Relaxed crystal structures

ZnZrN2 (R-3m), relaxed in r2SCAN:
{"group": "R-3m", "cell": {"a": 3.237, "c": 14.977}, "sites": [["Zn", "3a", 0, 0, 0], ["Zr", "3b", 0, 0, 0.5], ["N", "6c", 0, 0, 0.2459]]}
